Relaxed crystal structures

Ta3NbC4 (R-3m), relaxed in r2SCAN:
{"group": "R-3m", "cell": {"a": 3.159, "c": 30.959}, "sites": [["Ta", "3a", 0, 0, 0], ["Ta", "6c", 0, 0, 0.25], ["Nb", "3b", 0, 0, 0.5], ["C", "6c", 0, 0, 0.1241], ["C", "6c", 0, 0, 0.375]]}
